Relaxed crystal structures

CaC2 (I4/mmm), relaxed in r2SCAN:
{"group": "I4/mmm", "cell": {"a": 3.866, "c": 6.393}, "sites": [["Ca", "2a", 0, 0, 0], ["C", "4e", 0, 0, 0.4021]]}
